Relaxed structures: Fm-3m Rh(111) on Pm-3m HfIr3(111)

4 cells of Rh(111) on 1 of HfIr3(111), with [1-10] along [10-1]; the film is strained by +3.5% and +3.5% in the plane and −1.7% along its normal. The learned potential PET-MAD placed the film on the substrate, for up to three pairs of terminations. DFT then relaxed up to 6 Å on each side of the interface, with the rest of the substrate held and the rest of the film rigid, and the same atoms of each slab alone.

The interface (Hf6Ir18Rh24), relaxed in r2SCAN+rVV10:
48
Lattice="5.5522 0 0 -2.7761 4.8083 0 0 0 38.4" pbc="T T F"
Ir 0.001 1.603 7.138
Ir -1.388 4.003 7.138
Ir 1.383 3.999 7.137
Hf 2.778 1.599 7.163
Hf -0.006 3.208 9.341
Ir 1.391 0.806 9.354
Ir 4.162 0.802 9.354
Ir 2.775 3.201 9.353
Hf 0 0 11.625
Ir 2.776 0 11.625
Ir -1.388 2.404 11.625
Ir 1.388 2.404 11.625
Ir 0.002 1.598 13.899
Hf 2.78 1.601 13.886
Ir -1.391 4.009 13.9
Ir 1.394 4.008 13.899
Hf 0.002 3.205 16.128
Ir 1.394 0.804 16.176
Ir 4.165 0.801 16.177
Ir 2.777 3.201 16.176
Ir -1.384 2.403 18.431
Ir 1.397 2.4 18.432
Hf -2.771 4.807 18.394
Ir 0.004 4.807 18.431
Rh 0.009 3.202 20.545
Rh 1.423 0.813 20.614
Rh 4.146 0.813 20.617
Rh 2.785 3.172 20.614
Rh -2.756 4.798 22.738
Rh -1.35 2.404 22.756
Rh 1.395 2.401 22.759
Rh 0.021 4.777 22.756
Rh 0.025 1.581 24.894
Rh 2.802 1.589 24.892
Rh -1.368 3.997 24.896
Rh 1.421 3.999 24.894
Rh 1.417 0.787 27.055
Rh 4.193 0.787 27.055
Rh 0.029 3.191 27.055
Rh 2.805 3.191 27.055
Rh -1.363 2.386 29.184
Rh 1.413 2.386 29.184
Rh -2.751 4.79 29.184
Rh 0.025 4.79 29.184
Rh 0.028 1.584 31.265
Rh 2.804 1.584 31.265
Rh -1.36 3.988 31.265
Rh 1.416 3.988 31.265

The strained slab of Fm-3m Rh(111) alone (Rh24), relaxed in r2SCAN+rVV10:
24
Lattice="5.5522 0 0 -2.7761 4.8083 0 0 0 24" pbc="T T F"
Rh 1.394 0.801 6.706
Rh 4.17 0.801 6.706
Rh 0.006 3.205 6.706
Rh 2.782 3.205 6.706
Rh 0.003 0.001 8.787
Rh 2.779 0.001 8.787
Rh -1.385 2.405 8.787
Rh 1.391 2.405 8.787
Rh 0.003 1.605 10.915
Rh 2.779 1.605 10.915
Rh -1.385 4.009 10.915
Rh 1.391 4.009 10.915
Rh 1.393 0.804 13.083
Rh 4.17 0.804 13.083
Rh 0.005 3.208 13.083
Rh 2.782 3.208 13.083
Rh -1.387 2.403 15.213
Rh 1.389 2.403 15.213
Rh -2.775 4.807 15.213
Rh 0.001 4.807 15.213
Rh 0.005 1.601 17.294
Rh 2.781 1.601 17.294
Rh -1.384 4.006 17.294
Rh 1.393 4.006 17.294
